Relaxed crystal structures

K6Ni3Sb2P4 (Cmcm), relaxed in r2SCAN:
{"group": "Cmcm", "cell": {"a": 6.663, "b": 13.959, "c": 17.299}, "sites": [["K", "4c", 0, 0.8074, 0.25], ["K", "8f", 0, 0.2144, 0.0773], ["K", "4c", 0, 0.3925, 0.25], ["K", "8f", 0, 0.5787, 0.0773], ["Ni", "4a", 0, 0, 0], ["Ni", "8f", 0, -0.0005, 0.1604], ["P", "16h", 0.1632, 0.9021, 0.0808], ["Sb", "8g", 0.2098, 0.1039, 0.25]]}

Cs6Ni3Sb2P4 (Cmcm), relaxed in r2SCAN:
{"group": "Cmcm", "cell": {"a": 7.265, "b": 14.672, "c": 18.561}, "sites": [["Cs", "4c", 0, 0.807, 0.25], ["Cs", "8f", 0, 0.2129, 0.0764], ["Cs", "4c", 0, 0.3888, 0.25], ["Cs", "8f", 0, 0.5854, 0.0787], ["Ni", "4a", 0, 0, 0], ["Ni", "8f", 0, 0.0016, 0.1592], ["P", "16h", 0.1494, 0.9144, 0.0808], ["Sb", "8g", 0.1908, 0.0932, 0.25]]}

Cs6Ni3As2P4 (Cmcm), relaxed in r2SCAN:
{"group": "Cmcm", "cell": {"a": 7.061, "b": 14.614, "c": 17.973}, "sites": [["Cs", "4c", 0, 0.7932, 0.25], ["Cs", "8f", 0, 0.2124, 0.0809], ["Cs", "4c", 0, 0.4049, 0.25], ["Cs", "8f", 0, 0.5881, 0.0818], ["Ni", "4a", 0, 0, 0], ["Ni", "8f", 0, 0.0004, 0.1647], ["P", "16h", 0.1536, 0.9131, 0.0829], ["As", "8g", 0.1707, 0.0914, 0.25]]}

Cs4NiPdSbP3 (Amm2), relaxed in r2SCAN:
{"group": "Amm2", "cell": {"a": 12.504, "b": 7.159, "c": 14.885}, "sites": [["Cs", "2a", 0, 0, 0.8157], ["Cs", "2a", 0, 0, 0.4006], ["Cs", "4c", 0.2669, 0, 0.2163], ["Cs", "4c", 0.2614, 0, 0.5863], ["Cs", "2b", 0.5, 0, 0.7848], ["Cs", "2b", 0.5, 0, 0.4172], ["Pd", "4c", 0.1411, 0, 0.0086], ["Ni", "4c", 0.3836, 0, -0.0017], ["Sb", "4d", 0, 0.1949, 0.1092], ["P", "8f", 0.2673, 0.1508, 0.911], ["P", "4e", 0.5, 0.1517, 0.0865]]}

Cs4NiPdBiP3 (Amm2), relaxed in r2SCAN:
{"group": "Amm2", "cell": {"a": 12.594, "b": 7.168, "c": 14.966}, "sites": [["Cs", "2a", 0, 0, 0.819], ["Cs", "2a", 0, 0, 0.3945], ["Cs", "4c", 0.2691, 0, 0.2132], ["Cs", "4c", 0.2663, 0, 0.5821], ["Cs", "2b", 0.5, 0, 0.7829], ["Cs", "2b", 0.5, 0, 0.4142], ["Pd", "4c", 0.1441, 0, 0.006], ["Ni", "4c", 0.3843, 0, -0.0044], ["Bi", "4d", 0, 0.206, 0.1082], ["P", "8f", 0.2687, 0.1506, 0.9089], ["P", "4e", 0.5, 0.1516, 0.0833]]}

K4Ni3Si12P8 (Pm-3n), relaxed in r2SCAN:
{"group": "Pm-3n", "cell": {"a": 10.018}, "sites": [["K", "2a", 0, 0, 0], ["K", "6d", 0.25, 0.5, 0], ["Ni", "6c", 0.25, 0, 0.5], ["P", "16i", 0.1841, 0.1841, 0.1841], ["Si", "24k", 0, 0.3205, 0.1274]]}

Cs4NiPdSbP3 (Imm2), relaxed in r2SCAN:
{"group": "Imm2", "cell": {"a": 12.325, "b": 7.14, "c": 15.279}, "sites": [["Cs", "2a", 0, 0, 0.7997], ["Cs", "2b", 0, 0.5, 0.917], ["Cs", "4c", 0.2688, 0, 0.2127], ["Cs", "4c", 0.2299, 0, 0.581], ["Cs", "2b", 0, 0.5, 0.305], ["Cs", "2a", 0, 0, 0.4009], ["Pd", "4c", 0.1315, 0, 0.0065], ["Ni", "4c", 0.3765, 0, -0.0043], ["Sb", "4d", 0, 0.1956, 0.1131], ["P", "8e", 0.2564, 0.1514, 0.9106], ["P", "4d", 0, 0.6519, 0.5773]]}

Cs4NiPdSbP3 (P21/m), relaxed in r2SCAN:
{"group": "P2_1/m", "cell": {"a": 7.145, "b": 6.245, "c": 14.896, "beta": 88.78}, "sites": [["Ni", "2a", 0, 0, 0], ["Pd", "2d", 0.5, 0, 0.5], ["P", "2e", 0.1576, 0.25, 0.0771], ["P", "2e", 0.8539, 0.25, 0.0842], ["P", "2e", 0.3232, 0.25, 0.5902], ["Sb", "2e", 0.6658, 0.25, 0.6198], ["Cs", "2e", 0.0366, 0.25, 0.8029], ["Cs", "2e", 0.5292, 0.25, 0.9161], ["Cs", "2e", 0.5171, 0.25, 0.2738], ["Cs", "2e", -0.0079, 0.25, 0.4099]]}
